Relaxed surfaces of Co2SiO4 (Pnma)

Miller indices refer to the conventional cell with roughly a = 10.3 Å, b = 6.0 Å, c = 4.8 Å. A slab's termination, or an adsorbate's site, needn't be the most stable one. Unless it was free, the lattice is the bulk crystal's, which may come from another functional.

A (100) slab (8 Co, 16 O and 4 Si atoms), relaxed in r2SCAN:
28
Lattice="4.7821 0 0 0.0004 5.9778 0 0 0 23.7365" pbc="T T F"
O 3.817 0.287 7.539
Co 4.458 4.574 7.452
O 3.807 2.885 7.647
Si 4.466 1.556 8.312
O 1.284 1.547 8.461
O 1.06 4.55 8.812
Co 2.385 0.088 9.304
Co 2.39 3.004 9.287
O 3.746 1.519 9.819
O 3.52 4.518 10.241
Si 0.357 4.538 10.335
O 1.076 3.232 11.008
O 1.048 5.837 11.036
Co 0.043 1.541 11.575
Co 2.43 4.47 12.163
O 3.44 0.176 12.691
O 3.469 2.78 12.733
Si 2.749 1.472 13.398
O 1.128 1.49 13.496
O 1.363 4.483 13.923
Co 4.776 5.915 14.423
Co 0.003 2.997 14.468
O 3.451 1.446 14.919
O 3.682 4.46 15.282
Si 2.08 4.456 15.43
O 1.422 3.133 16.104
O 1.425 5.727 16.195
Co 2.07 1.44 16.288

A (100) slab with C added as an adsorbate (1 C, 16 Co, 32 O and 8 Si atoms, net moment 2 μB), relaxed in r2SCAN with the first 28 atoms held:
57
Lattice="-4.7817 5.9778 0 -4.7825 -5.9778 0 0 0 23.7365" pbc="T T F"
Co -5.106 -1.403 6.202
Co -5.106 4.574 6.202
O -5.748 0.287 6.289
O -0.966 0.287 6.289
O -5.757 -3.093 6.397
O -5.757 2.885 6.397
Si -5.099 -4.422 7.062
Si -5.098 1.556 7.062
O -8.28 1.547 7.211
O -3.498 1.547 7.211
O -3.723 -1.428 7.562
O -3.722 4.55 7.562
Co -7.175 -2.974 8.037
Co -2.393 -2.974 8.037
Co -7.179 0.088 8.054
Co -2.397 0.088 8.054
O -5.819 -4.459 8.569
O -5.818 1.519 8.569
O -6.045 -1.46 8.991
O -1.263 -1.46 8.991
Si -4.426 -1.44 9.085
Si -4.425 4.538 9.085
O -3.706 -2.746 9.758
O -8.516 -0.141 9.786
O -3.734 -0.141 9.786
O -3.706 3.232 9.758
Co -4.74 -4.437 10.325
Co -4.739 1.541 10.325
Co -7.146 -1.457 10.949
Co -2.339 -1.486 10.897
O -6.129 0.201 11.431
O -1.351 0.216 11.405
O -6.132 -3.149 11.46
O -6.09 2.802 11.522
Si -2.058 1.502 12.101
O -3.664 -4.475 12.192
Si -6.822 1.483 12.166
O -3.677 1.532 12.227
O -3.406 -1.447 12.638
O -8.181 -1.334 12.855
Co -4.724 -3.005 13.158
Co -4.779 -0.045 13.17
Co -4.79 3.019 13.222
Co -4.815 -5.93 13.346
O -1.383 1.484 13.63
O -6.132 1.413 13.685
O -5.797 -1.59 14.015
O -5.886 4.463 14.033
Si -2.71 -1.516 14.149
Si -7.365 -1.638 14.247
O -3.374 -2.841 14.789
O -3.37 -0.264 14.938
O -3.36 3.064 14.854
C -8.643 0.372 15.038
Co -2.653 1.39 15.075
Co -7.426 1.533 15.145
O -7.676 -0.485 15.46

A (100) slab (16 Co, 32 O and 8 Si atoms), relaxed in r2SCAN with the first 28 atoms held:
56
Lattice="-4.7817 5.9778 0 -4.7825 -5.9778 0 0 0 23.7365" pbc="T T F"
Co -5.106 -1.403 6.202
Co -5.106 4.574 6.202
O -5.748 0.287 6.289
O -0.966 0.287 6.289
O -5.757 -3.093 6.397
O -5.757 2.885 6.397
Si -5.099 -4.422 7.062
Si -5.098 1.556 7.062
O -8.28 1.547 7.211
O -3.498 1.547 7.211
O -3.723 -1.428 7.562
O -3.722 4.55 7.562
Co -7.175 -2.974 8.037
Co -2.393 -2.974 8.037
Co -7.179 0.088 8.054
Co -2.397 0.088 8.054
O -5.819 -4.459 8.569
O -5.818 1.519 8.569
O -6.045 -1.46 8.991
O -1.263 -1.46 8.991
Si -4.426 -1.44 9.085
Si -4.425 4.538 9.085
O -3.706 -2.746 9.758
O -8.516 -0.141 9.786
O -3.734 -0.141 9.786
O -3.706 3.232 9.758
Co -4.74 -4.437 10.325
Co -4.739 1.541 10.325
Co -7.131 -1.497 10.933
Co -2.355 -1.502 10.907
O -6.131 0.186 11.438
O -1.345 0.181 11.443
O -6.102 -3.193 11.471
O -6.098 2.79 11.488
Si -6.82 1.481 12.148
Si -2.04 1.479 12.143
O -3.659 -4.482 12.247
O -3.66 1.495 12.245
O -8.213 -1.493 12.681
O -3.426 -1.49 12.67
Co -4.785 -2.973 13.213
Co -4.795 -0.056 13.175
Co -4.787 3.003 13.222
Co -4.795 5.923 13.177
O -6.119 1.452 13.67
O -1.337 1.459 13.664
O -5.892 -1.512 14.028
O -5.889 4.469 14.036
Si -7.493 -1.517 14.187
Si -2.709 -1.515 14.178
O -3.368 -2.837 14.853
O -3.366 -0.243 14.939
O -3.366 3.139 14.865
O -8.145 -0.245 14.953
Co -7.502 1.447 15.037
Co -2.715 1.446 15.035

A (100) slab with O added as an adsorbate (16 Co, 33 O and 8 Si atoms, net moment 0.2 μB), relaxed in r2SCAN with the first 28 atoms held:
57
Lattice="-4.7817 5.9778 0 -4.7825 -5.9778 0 0 0 23.7365" pbc="T T F"
Co -5.106 -1.403 6.202
Co -5.106 4.574 6.202
O -5.748 0.287 6.289
O -0.966 0.287 6.289
O -5.757 -3.093 6.397
O -5.757 2.885 6.397
Si -5.099 -4.422 7.062
Si -5.098 1.556 7.062
O -8.28 1.547 7.211
O -3.498 1.547 7.211
O -3.723 -1.428 7.562
O -3.722 4.55 7.562
Co -7.175 -2.974 8.037
Co -2.393 -2.974 8.037
Co -7.179 0.088 8.054
Co -2.397 0.088 8.054
O -5.819 -4.459 8.569
O -5.818 1.519 8.569
O -6.045 -1.46 8.991
O -1.263 -1.46 8.991
Si -4.426 -1.44 9.085
Si -4.425 4.538 9.085
O -3.706 -2.746 9.758
O -8.516 -0.141 9.786
O -3.734 -0.141 9.786
O -3.706 3.232 9.758
Co -4.74 -4.437 10.325
Co -4.739 1.541 10.325
Co -7.125 -1.49 10.934
Co -2.346 -1.491 10.947
O -6.14 0.202 11.397
O -1.358 0.201 11.435
O -6.121 2.799 11.436
O -6.096 -3.18 11.477
Si -6.832 1.492 12.134
O -3.673 -4.479 12.204
O -3.667 1.512 12.209
Si -2.045 1.497 12.156
O -8.227 -1.482 12.628
O -3.439 -1.484 12.64
Co -4.778 -2.989 13.24
Co -4.778 -0.042 13.164
Co -0.007 -0.001 13.224
Co -4.782 3.024 13.22
O -6.071 1.468 13.609
O -1.39 1.477 13.687
O -5.886 -1.474 13.971
O -5.89 4.495 13.978
Si -7.488 -1.432 14.13
Si -2.707 -1.549 14.156
O -3.326 -2.946 14.719
O -8.106 -0.042 14.729
O -3.356 3.248 14.849
O -3.365 -0.26 14.891
Co -2.869 1.49 15.045
Co -7.124 1.47 15.326
O -5.95 1.837 16.388

A (100) slab (16 Co, 32 O and 8 Si atoms), relaxed in r2SCAN with the first 28 atoms held:
56
Lattice="-4.7817 5.9778 0 -4.7825 -5.9778 0 0 0 23.7365" pbc="T T F"
Co -5.106 -1.403 6.202
Co -5.106 4.574 6.202
O -5.748 0.287 6.289
O -0.966 0.287 6.289
O -5.757 -3.093 6.397
O -5.757 2.885 6.397
Si -5.099 -4.422 7.062
Si -5.098 1.556 7.062
O -8.28 1.547 7.211
O -3.498 1.547 7.211
O -3.723 -1.428 7.562
O -3.722 4.55 7.562
Co -7.175 -2.974 8.037
Co -2.393 -2.974 8.037
Co -7.179 0.088 8.054
Co -2.397 0.088 8.054
O -5.819 -4.459 8.569
O -5.818 1.519 8.569
O -6.045 -1.46 8.991
O -1.263 -1.46 8.991
Si -4.426 -1.44 9.085
Si -4.425 4.538 9.085
O -3.706 -2.746 9.758
O -8.516 -0.141 9.786
O -3.734 -0.141 9.786
O -3.706 3.232 9.758
Co -4.74 -4.437 10.325
Co -4.739 1.541 10.325
Co -7.131 -1.496 10.926
Co -2.351 -1.496 10.937
O -6.134 0.188 11.437
O -6.102 -3.19 11.464
O -1.352 0.185 11.453
O -6.104 2.79 11.48
Si -6.826 1.482 12.146
Si -2.043 1.489 12.145
O -3.664 1.501 12.248
O -3.664 -4.474 12.251
O -8.22 -1.504 12.668
O -3.434 -1.5 12.693
Co -4.793 -2.96 13.214
Co -4.792 -0.045 13.176
Co -4.795 3.014 13.218
Co -4.8 5.934 13.186
O -6.119 1.454 13.665
O -1.345 1.484 13.668
O -5.895 -1.496 14.031
O -5.902 4.475 14.043
Si -7.498 -1.493 14.171
Si -2.722 -1.5 14.204
O -3.37 -2.801 14.927
O -8.161 -0.18 14.863
O -3.373 -0.208 14.935
O -3.372 3.183 14.887
Co -2.726 1.485 15.037
Co -7.468 1.497 15.057
